Relaxed crystal structures

ZnCrF4 (Cmmm), relaxed in r2SCAN+U:
{"group": "Cmmm", "cell": {"a": 6.547, "b": 6.66, "c": 3.319}, "sites": [["Zn", "2a", 0, 0, 0], ["Cr", "2c", 0.5, 0, 0.5], ["F", "4h", 0.1975, 0, 0.5], ["F", "4i", 0, 0.2929, 0]]}

ZnCrF4 (P21/c), relaxed in r2SCAN+U:
{"group": "P2_1/c", "cell": {"a": 5.558, "b": 4.77, "c": 5.842, "beta": 109.33}, "sites": [["Cr", "2a", 0, 0, 0], ["Zn", "2d", 0.5, 0, 0.5], ["F", "4e", 0.8315, 0.3095, 0.1072], ["F", "4e", 0.346, 0.3093, 0.6623]]}

ZnCrF4 (P-1), relaxed in r2SCAN+U:
{"group": "P-1", "cell": {"a": 6.484, "b": 5.085, "c": 5.295, "alpha": 91.45, "beta": 97.48, "gamma": 101.78}, "sites": [["Cr", "1a", 0, 0, 0], ["Cr", "1g", 0, 0.5, 0.5], ["Zn", "2i", 0.4449, 0.1741, 0.4014], ["F", "2i", 0.2853, 0.1951, 0.0606], ["F", "2i", 0.2917, 0.466, 0.5223], ["F", "2i", 0.9163, 0.2774, 0.1921], ["F", "2i", 0.946, 0.1823, 0.691]]}

ZnCrF4 (P21/c), relaxed in r2SCAN+U:
{"group": "P2_1/c", "cell": {"a": 33.665, "b": 4.699, "c": 5.578, "beta": 90.75}, "sites": [["Cr", "4e", 0.0445, 0.0001, 0.1757], ["Cr", "4e", 0.1336, 0, 0.5278], ["Cr", "4e", 0.2228, 0.0003, 0.8826], ["Zn", "4e", 0.3056, 0.0037, 0.2104], ["Zn", "4e", 0.3832, -0.0011, 0.5287], ["Zn", "4e", 0.4611, 0.0005, 0.8427], ["F", "4e", 0.0223, 0.2958, 0.3896], ["F", "4e", 0.0667, 0.7043, 0.9616], ["F", "4e", 0.1113, 0.2941, 0.743], ["F", "4e", 0.1561, 0.7066, 0.3123], ["F", "4e", 0.2002, 0.3003, 0.0924], ["F", "4e", 0.2469, 0.6949, 0.6769], ["F", "4e", 0.2833, 0.2899, 0.4292], ["F", "4e", 0.3282, 0.6982, 0.0054], ["F", "4e", 0.3604, 0.3067, 0.7337], ["F", "4e", 0.4065, 0.6925, 0.3242], ["F", "4e", 0.4378, 0.3083, 0.0466], ["F", "4e", 0.4844, 0.6923, 0.6386]]}

ZnCrF4 (P-1), relaxed in r2SCAN+U:
{"group": "P-1", "cell": {"a": 4.718, "b": 4.686, "c": 43.388, "alpha": 89.79, "beta": 94.11, "gamma": 90.13}, "sites": [["Cr", "1a", 0, 0, 0], ["Cr", "2i", 0.4768, 0.4991, 0.0409], ["Cr", "2i", 0.9536, -0.0017, 0.0818], ["Cr", "2i", 0.4301, 0.4971, 0.1228], ["Cr", "2i", 0.9071, -0.0044, 0.1635], ["Cr", "2i", 0.3801, 0.4917, 0.2049], ["Cr", "2i", 0.8618, -0.0086, 0.245], ["Zn", "2i", 0.3622, 0.4974, 0.2828], ["Zn", "2i", 0.8801, 0.0065, 0.3196], ["Zn", "2i", 0.4051, 0.505, 0.3553], ["Zn", "2i", 0.9289, 0.0036, 0.3917], ["Zn", "2i", 0.4524, 0.5022, 0.4277], ["Zn", "2i", 0.9762, 0.0012, 0.4639], ["Zn", "1h", 0.5, 0.5, 0.5], ["F", "2i", 0.2921, 0.3042, 0.0039], ["F", "2i", 0.7686, 0.1952, 0.0448], ["F", "2i", 0.1849, 0.803, 0.037], ["F", "2i", 0.2451, 0.303, 0.0857], ["F", "2i", 0.6617, 0.6939, 0.0779], ["F", "2i", 0.7211, 0.1923, 0.1266], ["F", "2i", 0.1387, 0.8017, 0.1188], ["F", "2i", 0.1977, 0.3018, 0.1674], ["F", "2i", 0.6155, 0.6907, 0.1598], ["F", "2i", 0.6675, 0.184, 0.2082], ["F", "2i", 0.0928, 0.7988, 0.2005], ["F", "2i", 0.1517, 0.2983, 0.2472], ["F", "2i", 0.5576, 0.6856, 0.2438], ["F", "2i", 0.6609, 0.2058, 0.2851], ["F", "2i", 0.0619, 0.8044, 0.2823], ["F", "2i", 0.1836, 0.3078, 0.3195], ["F", "2i", 0.5764, 0.7032, 0.3188], ["F", "2i", 0.7078, 0.2025, 0.3559], ["F", "2i", 0.0998, 0.8066, 0.3553], ["F", "2i", 0.2325, 0.3061, 0.3916], ["F", "2i", 0.6236, 0.7018, 0.3915], ["F", "2i", 0.7567, 0.2005, 0.4278], ["F", "2i", 0.1479, 0.8043, 0.4277], ["F", "2i", 0.2807, 0.3032, 0.4639], ["F", "2i", 0.6716, 0.6992, 0.4638], ["F", "2i", 0.8045, 0.1982, 0.5]]}

ZnCrF4 (P2/c), relaxed in r2SCAN+U:
{"group": "P2/c", "cell": {"a": 4.777, "b": 5.588, "c": 5.42, "beta": 85.65}, "sites": [["Cr", "2f", 0.5, 0.6581, 0.25], ["Zn", "2e", 0, 0.161, 0.25], ["F", "4g", 0.2296, 0.8966, 0.4112], ["F", "4g", 0.2523, 0.397, 0.3869]]}

ZnCrF4 (P3), relaxed in r2SCAN+U:
{"group": "P3", "cell": {"a": 4.973, "c": 40.68}, "sites": [["Cr", "1b", "1/3", "2/3", 0.0268], ["Cr", "1c", "2/3", "1/3", 0.0806], ["Cr", "1a", 0, 0, 0.1347], ["Cr", "1b", "1/3", "2/3", 0.189], ["Cr", "1c", "2/3", "1/3", 0.2432], ["Cr", "1a", 0, 0, 0.2973], ["Cr", "1b", "1/3", "2/3", 0.3515], ["Cr", "1c", "2/3", "1/3", 0.4057], ["Cr", "1a", 0, 0, 0.4599], ["Cr", "1b", "1/3", "2/3", 0.5141], ["Cr", "1c", "2/3", "1/3", 0.568], ["Cr", "1a", 0, 0, 0.6221], ["Zn", "1b", "1/3", "2/3", 0.6811], ["Zn", "1c", "2/3", "1/3", 0.6798], ["Zn", "1a", 0, 0, 0.7382], ["Zn", "1b", "1/3", "2/3", 0.7947], ["Zn", "1c", "2/3", "1/3", 0.7945], ["Zn", "3d", 0.6756, -0.0005, 0.8751], ["Zn", "3d", 0.3559, 0.0004, 0.9274], ["Zn", "1a", 0, 0, 0.9749], ["F", "3d", 0.0338, 0.3532, -0.0012], ["F", "3d", 0.6293, -0.0002, 0.0539], ["F", "3d", 0.7089, 0.6659, 0.1079], ["F", "3d", 0.2896, 0.3331, 0.162], ["F", "3d", 0.3771, 0, 0.2162], ["F", "3d", 0.9593, 0.6665, 0.2704], ["F", "3d", 0.0436, 0.333, 0.3246], ["F", "3d", 0.6229, -0.0001, 0.3788], ["F", "3d", 0.7102, 0.6666, 0.433], ["F", "3d", 0.2904, 0.3335, 0.4872], ["F", "3d", 0.3706, -0.0009, 0.5414], ["F", "3d", 0.9638, 0.661, 0.596], ["F", "3d", 0.3231, -0.0049, 0.6523], ["F", "3d", 0.6716, 0.0029, 0.7075], ["F", "3d", 0.3329, -0.0004, 0.7661], ["F", "3d", 0.653, 0.0003, 0.8231]]}

ZnCrF4 (P21/c), relaxed in r2SCAN+U:
{"group": "P2_1/c", "cell": {"a": 22.261, "b": 4.717, "c": 5.551, "beta": 92.96}, "sites": [["Zn", "4e", 0.0591, 0.0022, 0.3582], ["Zn", "4e", 0.1763, 0.5058, 0.5635], ["Cr", "4e", 0.2968, 0.5066, 0.9454], ["Cr", "4e", 0.4327, 0.4989, 0.3109], ["F", "4e", 0.0237, 0.1915, 0.6456], ["F", "4e", 0.0935, 0.6942, 0.572], ["F", "4e", 0.1421, 0.1972, 0.3559], ["F", "4e", 0.2118, 0.718, 0.3032], ["F", "4e", 0.2621, 0.1955, 0.146], ["F", "4e", 0.3334, 0.704, 0.2361], ["F", "4e", 0.3982, 0.2048, 0.5195], ["F", "4e", 0.4663, 0.7053, 0.6021]]}
